Relaxed structures from a DFT study of these cases:
- a 2-atom Ag cluster on W(110)
- a single Ag adatom on W(110)
- a 3-atom Ag cluster on W(110)
- a 4-atom Ag cluster on W(110)
- a 5-atom Ag cluster on W(110)
- a 6-atom Ag cluster on W(110)

They can include metastable forms and reference structures, such as a clean host or a free molecule. Learned potentials proposed many of the starting structures, and made any amorphous part.

A clean slab (W96), relaxed in r2SCAN+rVV10 with the first 48 atoms held:
96
Lattice="10.9521 -7.7443 0 7.3014 10.3257 0 0 0 25.2" pbc="T T F"
W 7.301 -5.163 2
W 10.039 -5.163 2
W 3.651 -2.581 2
W 6.389 -2.581 2
W 9.127 -2.581 2
W 11.865 -2.581 2
W 0 0 2
W 2.738 0 2
W 5.476 0 2
W 8.214 0 2
W 10.952 0 2
W 13.69 0 2
W 1.825 2.581 2
W 4.563 2.581 2
W 7.301 2.581 2
W 10.039 2.581 2
W 12.778 2.581 2
W 15.515 2.581 2
W 3.651 5.163 2
W 6.389 5.163 2
W 9.127 5.163 2
W 11.865 5.163 2
W 5.476 7.744 2
W 8.214 7.744 2
W 9.127 -6.454 4.236
W 5.476 -3.872 4.236
W 8.214 -3.872 4.236
W 10.952 -3.872 4.236
W 1.825 -1.291 4.236
W 4.563 -1.291 4.236
W 7.301 -1.291 4.236
W 10.039 -1.291 4.236
W 12.778 -1.291 4.236
W 0.913 1.291 4.236
W 3.651 1.291 4.236
W 6.389 1.291 4.236
W 9.127 1.291 4.236
W 11.865 1.291 4.236
W 14.603 1.291 4.236
W 2.738 3.872 4.236
W 5.476 3.872 4.236
W 8.214 3.872 4.236
W 10.952 3.872 4.236
W 13.69 3.872 4.236
W 4.563 6.454 4.236
W 7.301 6.454 4.236
W 10.039 6.454 4.236
W 6.389 9.035 4.236
W 7.301 -5.163 6.48
W 10.039 -5.163 6.48
W 3.651 -2.581 6.48
W 6.389 -2.581 6.48
W 9.127 -2.581 6.48
W 11.865 -2.581 6.48
W 0 0 6.48
W 2.738 0 6.48
W 5.476 0 6.48
W 8.214 0 6.48
W 10.952 0 6.48
W 13.69 0 6.48
W 1.825 2.581 6.48
W 4.563 2.581 6.48
W 7.301 2.581 6.48
W 10.039 2.581 6.48
W 12.778 2.581 6.48
W 15.515 2.581 6.48
W 3.651 5.163 6.48
W 6.389 5.163 6.48
W 9.127 5.163 6.48
W 11.865 5.163 6.48
W 5.476 7.744 6.48
W 8.214 7.744 6.48
W 9.127 -6.454 8.641
W 5.476 -3.872 8.641
W 8.214 -3.872 8.641
W 10.952 -3.872 8.641
W 1.825 -1.291 8.641
W 4.563 -1.291 8.641
W 7.301 -1.291 8.641
W 10.039 -1.291 8.641
W 12.778 -1.291 8.641
W 0.913 1.291 8.641
W 3.651 1.291 8.641
W 6.389 1.291 8.641
W 9.127 1.291 8.641
W 11.865 1.291 8.641
W 14.603 1.291 8.641
W 2.738 3.872 8.641
W 5.476 3.872 8.641
W 8.214 3.872 8.641
W 10.952 3.872 8.641
W 13.69 3.872 8.641
W 4.563 6.454 8.641
W 7.301 6.454 8.641
W 10.039 6.454 8.641
W 6.389 9.035 8.641

A slab (AgW96), relaxed in r2SCAN+rVV10 with the first 48 atoms held:
97
Lattice="10.9521 -7.7443 0 7.3014 10.3257 0 0 0 25.2" pbc="T T F"
W 7.301 -5.163 2
W 10.039 -5.163 2
W 3.651 -2.581 2
W 6.389 -2.581 2
W 9.127 -2.581 2
W 11.865 -2.581 2
W 0 0 2
W 2.738 0 2
W 5.476 0 2
W 8.214 0 2
W 10.952 0 2
W 13.69 0 2
W 1.825 2.581 2
W 4.563 2.581 2
W 7.301 2.581 2
W 10.039 2.581 2
W 12.778 2.581 2
W 15.516 2.581 2
W 3.651 5.163 2
W 6.389 5.163 2
W 9.127 5.163 2
W 11.865 5.163 2
W 5.476 7.744 2
W 8.214 7.744 2
W 9.127 -6.454 4.236
W 5.476 -3.872 4.236
W 8.214 -3.872 4.236
W 10.952 -3.872 4.236
W 1.825 -1.291 4.236
W 4.563 -1.291 4.236
W 7.301 -1.291 4.236
W 10.039 -1.291 4.236
W 12.778 -1.291 4.236
W 0.913 1.291 4.236
W 3.651 1.291 4.236
W 6.389 1.291 4.236
W 9.127 1.291 4.236
W 11.865 1.291 4.236
W 14.603 1.291 4.236
W 2.738 3.872 4.236
W 5.476 3.872 4.236
W 8.214 3.872 4.236
W 10.952 3.872 4.236
W 13.69 3.872 4.236
W 4.563 6.454 4.236
W 7.301 6.454 4.236
W 10.039 6.454 4.236
W 6.389 9.035 4.236
W 7.3 -5.164 6.481
W 10.039 -5.159 6.478
W 6.388 -2.582 6.481
W 9.125 -2.58 6.481
W 11.861 -2.582 6.478
W 0.008 0.011 6.463
W 2.741 0.001 6.478
W 5.478 -0.001 6.48
W 8.215 0.001 6.481
W 10.953 0.001 6.481
W 13.69 0 6.484
W 1.825 2.581 6.477
W 4.564 2.578 6.478
W 7.303 2.582 6.481
W 10.04 2.582 6.483
W 12.782 2.578 6.486
W 15.515 2.582 6.484
W 3.643 5.151 6.463
W 6.389 5.162 6.484
W 9.122 5.166 6.486
W 11.864 5.162 6.483
W 5.476 7.744 6.484
W 8.215 7.744 6.484
W 10.952 7.743 6.481
W 9.126 -6.45 8.642
W 5.475 -3.873 8.643
W 8.21 -3.872 8.643
W 10.951 -3.872 8.641
W 1.829 -1.291 8.642
W 4.565 -1.294 8.643
W 7.301 -1.291 8.644
W 10.038 -1.287 8.643
W 12.774 -1.291 8.642
W 0.913 1.291 8.632
W 3.652 1.29 8.641
W 6.393 1.291 8.643
W 9.127 1.291 8.643
W 11.869 1.291 8.647
W 2.738 3.871 8.632
W 5.477 3.868 8.642
W 8.213 3.876 8.647
W 10.952 3.872 8.645
W 13.691 3.868 8.647
W 4.541 6.422 8.636
W 10.035 6.453 8.647
W 6.411 9.067 8.636
W 14.603 1.29 8.676
W 7.301 6.454 8.675
Ag 5.475 7.745 10.827

A slab (AgW96), relaxed in r2SCAN+rVV10 with the first 48 atoms held:
97
Lattice="10.9521 -7.7443 0 7.3014 10.3257 0 0 0 25.2" pbc="T T F"
W 7.301 -5.163 2
W 10.039 -5.163 2
W 3.651 -2.581 2
W 6.389 -2.581 2
W 9.127 -2.581 2
W 11.865 -2.581 2
W 0 0 2
W 2.738 0 2
W 5.476 0 2
W 8.214 0 2
W 10.952 0 2
W 13.69 0 2
W 1.825 2.581 2
W 4.563 2.581 2
W 7.301 2.581 2
W 10.039 2.581 2
W 12.778 2.581 2
W 15.516 2.581 2
W 3.651 5.163 2
W 6.389 5.163 2
W 9.127 5.163 2
W 11.865 5.163 2
W 5.476 7.744 2
W 8.214 7.744 2
W 9.127 -6.454 4.236
W 5.476 -3.872 4.236
W 8.214 -3.872 4.236
W 10.952 -3.872 4.236
W 1.825 -1.291 4.236
W 4.563 -1.291 4.236
W 7.301 -1.291 4.236
W 10.039 -1.291 4.236
W 12.778 -1.291 4.236
W 0.913 1.291 4.236
W 3.651 1.291 4.236
W 6.389 1.291 4.236
W 9.127 1.291 4.236
W 11.865 1.291 4.236
W 14.603 1.291 4.236
W 2.738 3.872 4.236
W 5.476 3.872 4.236
W 8.214 3.872 4.236
W 10.952 3.872 4.236
W 13.69 3.872 4.236
W 4.563 6.454 4.236
W 7.301 6.454 4.236
W 10.039 6.454 4.236
W 6.389 9.035 4.236
W 10.951 -7.743 6.479
W 7.303 -5.164 6.479
W 10.04 -5.163 6.479
W 3.651 -2.582 6.476
W 6.39 -2.585 6.477
W 9.128 -2.58 6.48
W 11.866 -2.581 6.482
W 2.734 0 6.477
W 5.469 -0.012 6.463
W 8.215 -0.001 6.483
W 10.947 0.004 6.485
W 13.69 -0.001 6.482
W 1.826 2.583 6.48
W 4.561 2.581 6.483
W 7.301 2.581 6.486
W 10.04 2.58 6.483
W 12.777 2.58 6.48
W 15.516 2.581 6.479
W 3.656 5.159 6.484
W 6.388 5.165 6.483
W 9.136 5.173 6.463
W 11.869 5.162 6.477
W 5.475 7.743 6.48
W 8.213 7.748 6.478
W 9.127 -6.454 8.642
W 11.863 -6.45 8.645
W 5.478 -3.873 8.643
W 8.218 -3.872 8.644
W 10.953 -3.871 8.642
W 1.824 -1.289 8.642
W 4.563 -1.294 8.63
W 7.301 -1.295 8.642
W 10.037 -1.288 8.647
W 12.779 -1.292 8.644
W 3.646 1.289 8.641
W 6.372 1.258 8.639
W 11.861 1.292 8.647
W 14.602 1.29 8.642
W 17.337 1.291 8.645
W 2.743 3.87 8.647
W 8.24 3.899 8.638
W 10.956 3.873 8.642
W 13.692 3.868 8.644
W 4.567 6.449 8.647
W 7.301 6.458 8.641
W 10.042 6.455 8.63
W 9.124 1.293 8.671
W 5.474 3.873 8.674
Ag 7.13 2.703 10.834

A clean slab (W96), relaxed in RPBE with the first 48 atoms held:
96
Lattice="11.0765 -7.8323 0 7.3843 10.443 0 0 0 25.4863" pbc="T T F"
W 7.384 -5.221 2.023
W 10.154 -5.221 2.023
W 3.692 -2.611 2.023
W 6.461 -2.611 2.023
W 9.23 -2.611 2.023
W 12 -2.611 2.023
W 0 0 2.023
W 2.769 0 2.023
W 5.538 0 2.023
W 8.307 0 2.023
W 11.076 0 2.023
W 13.846 0 2.023
W 1.846 2.611 2.023
W 4.615 2.611 2.023
W 7.384 2.611 2.023
W 10.154 2.611 2.023
W 12.923 2.611 2.023
W 15.692 2.611 2.023
W 3.692 5.221 2.023
W 6.461 5.221 2.023
W 9.23 5.221 2.023
W 12 5.221 2.023
W 5.538 7.832 2.023
W 8.307 7.832 2.023
W 9.23 -6.527 4.284
W 5.538 -3.916 4.284
W 8.307 -3.916 4.284
W 11.076 -3.916 4.284
W 1.846 -1.305 4.284
W 4.615 -1.305 4.284
W 7.384 -1.305 4.284
W 10.153 -1.305 4.284
W 12.923 -1.305 4.284
W 0.923 1.305 4.284
W 3.692 1.305 4.284
W 6.461 1.305 4.284
W 9.23 1.305 4.284
W 12 1.305 4.284
W 14.769 1.305 4.284
W 2.769 3.916 4.284
W 5.538 3.916 4.284
W 8.307 3.916 4.284
W 11.076 3.916 4.284
W 13.846 3.916 4.284
W 4.615 6.527 4.284
W 7.384 6.527 4.284
W 10.153 6.527 4.284
W 6.461 9.138 4.284
W 7.384 -5.221 6.552
W 10.154 -5.221 6.552
W 3.692 -2.611 6.552
W 6.461 -2.611 6.552
W 9.23 -2.611 6.552
W 12 -2.611 6.552
W 0 0 6.552
W 2.769 0 6.552
W 5.538 0 6.552
W 8.307 0 6.552
W 11.076 0 6.552
W 13.846 0 6.552
W 1.846 2.611 6.552
W 4.615 2.611 6.552
W 7.384 2.611 6.552
W 10.154 2.611 6.552
W 12.923 2.611 6.552
W 15.692 2.611 6.552
W 3.692 5.221 6.552
W 6.461 5.221 6.552
W 9.23 5.221 6.552
W 12 5.221 6.552
W 5.538 7.832 6.552
W 8.307 7.832 6.552
W 9.23 -6.527 8.731
W 5.538 -3.916 8.731
W 8.307 -3.916 8.731
W 11.076 -3.916 8.731
W 1.846 -1.305 8.731
W 4.615 -1.305 8.731
W 7.384 -1.305 8.731
W 10.153 -1.305 8.731
W 12.923 -1.305 8.731
W 0.923 1.305 8.731
W 3.692 1.305 8.731
W 6.461 1.305 8.731
W 9.23 1.305 8.731
W 12 1.305 8.731
W 14.769 1.305 8.731
W 2.769 3.916 8.731
W 5.538 3.916 8.731
W 8.307 3.916 8.731
W 11.076 3.916 8.731
W 13.846 3.916 8.731
W 4.615 6.527 8.731
W 7.384 6.527 8.731
W 10.153 6.527 8.731
W 6.461 9.138 8.731

A slab (AgW96), relaxed in RPBE with the first 48 atoms held:
97
Lattice="11.0765 -7.8323 0 7.3843 10.443 0 0 0 25.4863" pbc="T T F"
W 7.384 -5.222 2.023
W 10.153 -5.222 2.023
W 3.692 -2.61 2.023
W 6.462 -2.61 2.023
W 9.231 -2.61 2.023
W 12 -2.61 2.023
W 0 0 2.023
W 2.769 0 2.023
W 5.538 0 2.023
W 8.307 0 2.023
W 11.076 0 2.023
W 13.846 0 2.023
W 1.846 2.61 2.023
W 4.615 2.61 2.023
W 7.384 2.61 2.023
W 10.153 2.61 2.023
W 12.923 2.61 2.023
W 15.692 2.61 2.023
W 3.693 5.222 2.023
W 6.462 5.222 2.023
W 9.231 5.222 2.023
W 12 5.222 2.023
W 5.538 7.832 2.023
W 8.307 7.832 2.023
W 9.231 -6.527 4.284
W 5.538 -3.916 4.284
W 8.307 -3.916 4.284
W 11.076 -3.916 4.284
W 1.846 -1.306 4.284
W 4.615 -1.306 4.284
W 7.384 -1.306 4.284
W 10.153 -1.306 4.284
W 12.923 -1.306 4.284
W 0.923 1.306 4.284
W 3.692 1.306 4.284
W 6.462 1.306 4.284
W 9.231 1.306 4.284
W 12 1.306 4.284
W 14.769 1.306 4.284
W 2.769 3.916 4.284
W 5.538 3.916 4.284
W 8.307 3.916 4.284
W 11.076 3.916 4.284
W 13.846 3.916 4.284
W 4.615 6.527 4.284
W 7.384 6.527 4.284
W 10.153 6.527 4.284
W 6.462 9.138 4.284
W 0.008 0.011 6.534
W 3.684 5.21 6.534
W 10.153 -5.218 6.551
W 6.461 -2.611 6.553
W 9.229 -2.61 6.553
W 11.996 -2.611 6.551
W 2.772 0.001 6.551
W 5.54 -0.001 6.553
W 8.308 0.001 6.553
W 11.077 0.002 6.553
W 13.845 0 6.557
W 1.846 2.611 6.55
W 4.616 2.607 6.551
W 7.386 2.612 6.553
W 10.154 2.612 6.555
W 12.928 2.607 6.559
W 15.692 2.611 6.557
W 6.461 5.221 6.556
W 9.225 5.225 6.559
W 11.999 5.22 6.555
W 14.767 5.22 6.553
W 5.538 7.832 6.558
W 8.308 7.832 6.557
W 11.076 7.831 6.553
W 9.23 -6.523 8.732
W 8.304 -3.916 8.734
W 11.076 -3.916 8.732
W 1.85 -1.304 8.732
W 4.617 -1.309 8.734
W 7.384 -1.305 8.734
W 10.152 -1.302 8.734
W 12.918 -1.306 8.732
W 0.924 1.306 8.723
W 3.692 1.305 8.732
W 6.465 1.305 8.734
W 9.231 1.307 8.734
W 12.003 1.305 8.738
W 2.769 3.916 8.722
W 5.539 3.912 8.732
W 8.306 3.92 8.738
W 11.076 3.916 8.735
W 13.847 3.913 8.738
W 4.596 6.5 8.732
W 10.15 6.527 8.738
W 12.922 6.526 8.734
W 6.481 9.165 8.732
W 14.768 1.306 8.767
W 7.385 6.527 8.767
Ag 5.538 7.833 11.004

A clean slab (W96), relaxed in PBEsol with the first 48 atoms held:
96
Lattice="10.9275 -7.7269 0 7.285 10.3025 0 0 0 25.1433" pbc="T T F"
W 7.285 -5.151 1.995
W 10.017 -5.151 1.995
W 3.642 -2.576 1.995
W 6.374 -2.576 1.995
W 9.106 -2.576 1.995
W 11.838 -2.576 1.995
W 0 0 1.995
W 2.732 0 1.995
W 5.464 0 1.995
W 8.196 0 1.995
W 10.928 0 1.995
W 13.659 0 1.995
W 1.821 2.576 1.995
W 4.553 2.576 1.995
W 7.285 2.576 1.995
W 10.017 2.576 1.995
W 12.749 2.576 1.995
W 15.481 2.576 1.995
W 3.643 5.151 1.995
W 6.374 5.151 1.995
W 9.106 5.151 1.995
W 11.838 5.151 1.995
W 5.464 7.727 1.995
W 8.196 7.727 1.995
W 9.106 -6.439 4.226
W 5.464 -3.863 4.226
W 8.196 -3.863 4.226
W 10.928 -3.863 4.226
W 1.821 -1.288 4.226
W 4.553 -1.288 4.226
W 7.285 -1.288 4.226
W 10.017 -1.288 4.226
W 12.749 -1.288 4.226
W 0.911 1.288 4.226
W 3.643 1.288 4.226
W 6.374 1.288 4.226
W 9.106 1.288 4.226
W 11.838 1.288 4.226
W 14.57 1.288 4.226
W 2.732 3.863 4.226
W 5.464 3.863 4.226
W 8.196 3.863 4.226
W 10.928 3.863 4.226
W 13.659 3.863 4.226
W 4.553 6.439 4.226
W 7.285 6.439 4.226
W 10.017 6.439 4.226
W 6.374 9.015 4.226
W 7.285 -5.151 6.461
W 10.017 -5.151 6.461
W 3.642 -2.576 6.461
W 6.374 -2.576 6.461
W 9.106 -2.576 6.461
W 11.838 -2.576 6.461
W 0 0 6.461
W 2.732 0 6.461
W 5.464 0 6.461
W 8.196 0 6.461
W 10.928 0 6.461
W 13.659 0 6.461
W 1.821 2.576 6.461
W 4.553 2.576 6.461
W 7.285 2.576 6.461
W 10.017 2.576 6.461
W 12.749 2.576 6.461
W 15.481 2.576 6.461
W 3.643 5.151 6.461
W 6.374 5.151 6.461
W 9.106 5.151 6.461
W 11.838 5.151 6.461
W 5.464 7.727 6.461
W 8.196 7.727 6.461
W 9.106 -6.439 8.615
W 5.464 -3.863 8.615
W 8.196 -3.863 8.615
W 10.928 -3.863 8.615
W 1.821 -1.288 8.615
W 4.553 -1.288 8.615
W 7.285 -1.288 8.615
W 10.017 -1.288 8.615
W 12.749 -1.288 8.615
W 0.911 1.288 8.615
W 3.643 1.288 8.615
W 6.374 1.288 8.615
W 9.106 1.288 8.615
W 11.838 1.288 8.615
W 14.57 1.288 8.615
W 2.732 3.863 8.615
W 5.464 3.863 8.615
W 8.196 3.863 8.615
W 10.928 3.863 8.615
W 13.659 3.863 8.615
W 4.553 6.439 8.615
W 7.285 6.439 8.615
W 10.017 6.439 8.615
W 6.374 9.015 8.615

A slab (AgW96), relaxed in PBEsol with the first 48 atoms held:
97
Lattice="10.9275 -7.7269 0 7.285 10.3025 0 0 0 25.1433" pbc="T T F"
W 7.285 -5.151 1.995
W 10.017 -5.151 1.995
W 3.643 -2.575 1.995
W 6.375 -2.575 1.995
W 9.106 -2.575 1.995
W 11.838 -2.575 1.995
W 0 0 1.995
W 2.732 0 1.995
W 5.464 0 1.995
W 8.195 0 1.995
W 10.927 0 1.995
W 13.659 0 1.995
W 1.821 2.575 1.995
W 4.553 2.575 1.995
W 7.285 2.575 1.995
W 10.017 2.575 1.995
W 12.749 2.575 1.995
W 15.481 2.575 1.995
W 3.643 5.151 1.995
W 6.375 5.151 1.995
W 9.106 5.151 1.995
W 11.838 5.151 1.995
W 5.464 7.727 1.995
W 8.195 7.727 1.995
W 9.106 -6.439 4.227
W 5.464 -3.863 4.227
W 8.195 -3.863 4.227
W 10.927 -3.863 4.227
W 1.821 -1.288 4.227
W 4.553 -1.288 4.227
W 7.285 -1.288 4.227
W 10.017 -1.288 4.227
W 12.749 -1.288 4.227
W 0.911 1.288 4.227
W 3.643 1.288 4.227
W 6.375 1.288 4.227
W 9.106 1.288 4.227
W 11.838 1.288 4.227
W 14.57 1.288 4.227
W 2.732 3.863 4.227
W 5.464 3.863 4.227
W 8.195 3.863 4.227
W 10.927 3.863 4.227
W 13.659 3.863 4.227
W 4.553 6.439 4.227
W 7.285 6.44 4.227
W 10.017 6.44 4.227
W 6.375 9.015 4.227
W 0.009 0.012 6.44
W 3.634 5.139 6.44
W 10.016 -5.147 6.459
W 6.374 -2.576 6.46
W 9.104 -2.574 6.461
W 11.834 -2.576 6.459
W 2.736 0.001 6.459
W 5.465 -0.001 6.46
W 8.196 0.001 6.46
W 10.928 0.002 6.461
W 13.659 0 6.464
W 1.821 2.576 6.458
W 4.554 2.572 6.459
W 7.286 2.577 6.461
W 10.018 2.577 6.463
W 12.755 2.572 6.467
W 15.481 2.577 6.464
W 11.837 5.15 6.463
W 6.374 5.15 6.464
W 9.1 5.155 6.467
W 14.569 5.15 6.461
W 5.464 7.727 6.465
W 8.196 7.727 6.464
W 10.927 7.725 6.461
W 9.106 -6.433 8.615
W 8.191 -3.863 8.616
W 10.927 -3.863 8.614
W 1.827 -1.286 8.615
W 4.555 -1.291 8.616
W 7.285 -1.288 8.615
W 10.015 -1.284 8.616
W 12.743 -1.289 8.615
W 0.912 1.29 8.604
W 3.643 1.287 8.614
W 6.378 1.287 8.616
W 9.107 1.289 8.616
W 11.843 1.288 8.621
W 2.731 3.862 8.604
W 5.464 3.858 8.615
W 8.194 3.868 8.62
W 10.928 3.863 8.617
W 13.661 3.859 8.62
W 4.529 6.404 8.608
W 10.012 6.439 8.62
W 12.748 6.438 8.616
W 6.399 9.049 8.609
W 14.572 1.286 8.651
W 7.283 6.441 8.651
Ag 5.463 7.727 10.774

A slab (Ag2W96), relaxed in r2SCAN+rVV10 with the first 48 atoms held:
98
Lattice="10.9521 -7.7443 0 7.3014 10.3257 0 0 0 25.2" pbc="T T F"
W 7.301 -5.163 2
W 10.039 -5.163 2
W 3.651 -2.581 2
W 6.389 -2.581 2
W 9.127 -2.581 2
W 11.865 -2.581 2
W 0 0 2
W 2.738 0 2
W 5.476 0 2
W 8.214 0 2
W 10.952 0 2
W 13.69 0 2
W 1.825 2.581 2
W 4.563 2.581 2
W 7.301 2.581 2
W 10.039 2.581 2
W 12.778 2.581 2
W 15.516 2.581 2
W 3.651 5.163 2
W 6.389 5.163 2
W 9.127 5.163 2
W 11.865 5.163 2
W 5.476 7.744 2
W 8.214 7.744 2
W 9.127 -6.454 4.236
W 5.476 -3.872 4.236
W 8.214 -3.872 4.236
W 10.952 -3.872 4.236
W 1.825 -1.291 4.236
W 4.563 -1.291 4.236
W 7.301 -1.291 4.236
W 10.039 -1.291 4.236
W 12.778 -1.291 4.236
W 0.913 1.291 4.236
W 3.651 1.291 4.236
W 6.389 1.291 4.236
W 9.127 1.291 4.236
W 11.865 1.291 4.236
W 14.603 1.291 4.236
W 2.738 3.872 4.236
W 5.476 3.872 4.236
W 8.214 3.872 4.236
W 10.952 3.872 4.236
W 13.69 3.872 4.236
W 4.563 6.454 4.236
W 7.301 6.454 4.236
W 10.039 6.454 4.236
W 6.389 9.035 4.236
W 7.304 -5.165 6.484
W 10.036 -5.162 6.484
W 3.648 -2.58 6.484
W 6.397 -2.569 6.465
W 9.13 -2.581 6.482
W 11.866 -2.584 6.48
W 0 0 6.484
W 2.74 -0.003 6.484
W 5.475 0.004 6.482
W 8.22 0.009 6.465
W 10.955 -0.002 6.476
W 13.693 0 6.481
W 1.825 2.58 6.481
W 4.561 2.582 6.48
W 7.299 2.583 6.477
W 10.033 2.573 6.465
W 12.779 2.578 6.482
W 15.513 2.585 6.485
W 3.651 5.163 6.479
W 6.388 5.165 6.48
W 9.123 5.162 6.482
W 11.856 5.151 6.465
W 5.477 7.745 6.481
W 8.218 7.743 6.484
W 5.477 -3.873 8.618
W 10.952 -3.875 8.647
W 1.83 -1.293 8.65
W 7.325 -1.259 8.634
W 10.044 -1.29 8.642
W 12.783 -1.294 8.644
W 0.913 1.292 8.644
W 3.648 1.289 8.647
W 6.388 1.295 8.643
W 9.127 1.29 8.628
W 11.866 1.286 8.642
W 14.606 1.292 8.647
W 10.929 3.839 8.634
W 2.738 3.872 8.644
W 5.471 3.876 8.644
W 8.21 3.871 8.643
W 4.564 6.454 8.644
W 7.301 6.457 8.647
W 6.388 9.035 8.645
W 9.123 -6.451 8.651
W 8.223 -3.869 8.667
W 4.563 -1.282 8.667
W 13.691 3.862 8.667
W 10.031 6.451 8.667
Ag 6.326 -2.627 10.848
Ag 11.906 5.223 10.848

A slab (Ag2W96), relaxed in r2SCAN+rVV10 with the first 48 atoms held:
98
Lattice="10.9521 -7.7443 0 7.3014 10.3257 0 0 0 25.2" pbc="T T F"
W 7.301 -5.163 2
W 10.039 -5.163 2
W 3.651 -2.581 2
W 6.389 -2.581 2
W 9.127 -2.581 2
W 11.865 -2.581 2
W 0 0 2
W 2.738 0 2
W 5.476 0 2
W 8.214 0 2
W 10.952 0 2
W 13.69 0 2
W 1.825 2.581 2
W 4.563 2.581 2
W 7.301 2.581 2
W 10.039 2.581 2
W 12.778 2.581 2
W 15.516 2.581 2
W 3.651 5.163 2
W 6.389 5.163 2
W 9.127 5.163 2
W 11.865 5.163 2
W 5.476 7.744 2
W 8.214 7.744 2
W 9.127 -6.454 4.236
W 5.476 -3.872 4.236
W 8.214 -3.872 4.236
W 10.952 -3.872 4.236
W 1.825 -1.291 4.236
W 4.563 -1.291 4.236
W 7.301 -1.291 4.236
W 10.039 -1.291 4.236
W 12.778 -1.291 4.236
W 0.913 1.291 4.236
W 3.651 1.291 4.236
W 6.389 1.291 4.236
W 9.127 1.291 4.236
W 11.865 1.291 4.236
W 14.603 1.291 4.236
W 2.738 3.872 4.236
W 5.476 3.872 4.236
W 8.214 3.872 4.236
W 10.952 3.872 4.236
W 13.69 3.872 4.236
W 4.563 6.454 4.236
W 7.301 6.454 4.236
W 10.039 6.454 4.236
W 6.389 9.035 4.236
W 7.3 -5.161 6.48
W 10.036 -5.163 6.482
W 3.653 -2.582 6.48
W 6.389 -2.581 6.481
W 9.131 -2.583 6.484
W 11.862 -2.58 6.484
W 2.739 -0.004 6.482
W 5.474 0.003 6.484
W 8.214 0 6.484
W 10.954 -0.003 6.484
W 13.689 0.004 6.482
W 1.817 2.569 6.464
W 4.566 2.58 6.484
W 7.297 2.583 6.484
W 10.039 2.581 6.481
W 12.775 2.582 6.48
W 15.513 2.584 6.477
W 3.659 5.175 6.464
W 6.392 5.163 6.482
W 9.128 5.161 6.48
W 11.865 5.163 6.479
W 8.217 7.742 6.477
W 5.482 7.753 6.466
W 7.295 10.317 6.466
W 5.476 -3.872 8.644
W 8.214 -3.869 8.647
W 4.566 -1.29 8.647
W 7.301 -1.291 8.644
W 10.043 -1.293 8.65
W 0.889 1.259 8.634
W 6.385 1.293 8.65
W 9.127 1.291 8.644
W 11.862 1.29 8.647
W 14.602 1.295 8.642
W 2.737 3.873 8.618
W 8.214 3.869 8.647
W 10.952 3.872 8.644
W 13.685 3.876 8.644
W 16.424 3.871 8.642
W 4.586 6.485 8.634
W 7.306 6.454 8.642
W 10.044 6.45 8.644
W 6.389 9.035 8.629
W 9.128 9.031 8.642
W 10.944 -3.875 8.667
W 12.777 -1.282 8.669
W 3.651 1.281 8.669
W 5.484 3.875 8.667
Ag 14.536 -2.628 10.848
Ag 1.922 2.607 10.848

A slab (Ag2W96), relaxed in RPBE with the first 48 atoms held:
98
Lattice="11.0765 -7.8323 0 7.3843 10.443 0 0 0 25.4863" pbc="T T F"
W 7.384 -5.222 2.023
W 10.153 -5.222 2.023
W 3.692 -2.61 2.023
W 6.462 -2.61 2.023
W 9.231 -2.61 2.023
W 12 -2.61 2.023
W 0 0 2.023
W 2.769 0 2.023
W 5.538 0 2.023
W 8.307 0 2.023
W 11.076 0 2.023
W 13.846 0 2.023
W 1.846 2.61 2.023
W 4.615 2.61 2.023
W 7.384 2.61 2.023
W 10.153 2.61 2.023
W 12.923 2.61 2.023
W 15.692 2.61 2.023
W 3.693 5.222 2.023
W 6.462 5.222 2.023
W 9.231 5.222 2.023
W 12 5.222 2.023
W 5.538 7.832 2.023
W 8.307 7.832 2.023
W 9.231 -6.527 4.284
W 5.538 -3.916 4.284
W 8.307 -3.916 4.284
W 11.076 -3.916 4.284
W 1.846 -1.306 4.284
W 4.615 -1.306 4.284
W 7.384 -1.306 4.284
W 10.153 -1.306 4.284
W 12.923 -1.306 4.284
W 0.923 1.306 4.284
W 3.692 1.306 4.284
W 6.462 1.306 4.284
W 9.231 1.306 4.284
W 12 1.306 4.284
W 14.769 1.306 4.284
W 2.769 3.916 4.284
W 5.538 3.916 4.284
W 8.307 3.916 4.284
W 11.076 3.916 4.284
W 13.846 3.916 4.284
W 4.615 6.527 4.284
W 7.384 6.527 4.284
W 10.153 6.527 4.284
W 6.462 9.138 4.284
W 6.469 -2.6 6.541
W 8.314 0.009 6.536
W 11.08 -0.002 6.549
W 7.381 2.613 6.549
W 10.147 2.602 6.536
W 11.992 5.211 6.54
W 7.385 -5.222 6.558
W 10.149 -5.22 6.557
W 3.691 -2.61 6.558
W 9.233 -2.61 6.555
W 12.001 -2.613 6.553
W 0 0 6.557
W 2.772 -0.004 6.557
W 5.538 0.003 6.555
W 13.848 0 6.553
W 1.845 2.61 6.553
W 4.613 2.611 6.553
W 12.923 2.608 6.555
W 15.688 2.615 6.557
W 3.692 5.221 6.552
W 6.46 5.224 6.553
W 9.227 5.221 6.555
W 5.539 7.834 6.554
W 8.312 7.831 6.557
W 9.226 -6.524 8.741
W 5.539 -3.916 8.73
W 11.077 -3.918 8.738
W 1.85 -1.308 8.741
W 7.408 -1.273 8.726
W 10.158 -1.304 8.733
W 12.928 -1.309 8.735
W 0.923 1.306 8.735
W 3.69 1.305 8.738
W 6.461 1.31 8.733
W 9.23 1.305 8.718
W 12 1.301 8.733
W 14.771 1.306 8.738
W 2.769 3.916 8.734
W 5.533 3.92 8.735
W 8.303 3.915 8.733
W 11.053 3.883 8.726
W 4.616 6.527 8.734
W 7.384 6.529 8.738
W 6.461 9.137 8.735
W 8.317 -3.913 8.758
W 4.615 -1.295 8.759
W 13.846 3.906 8.759
W 10.143 6.524 8.759
Ag 6.412 -2.636 11.02
Ag 12.028 5.262 11.02
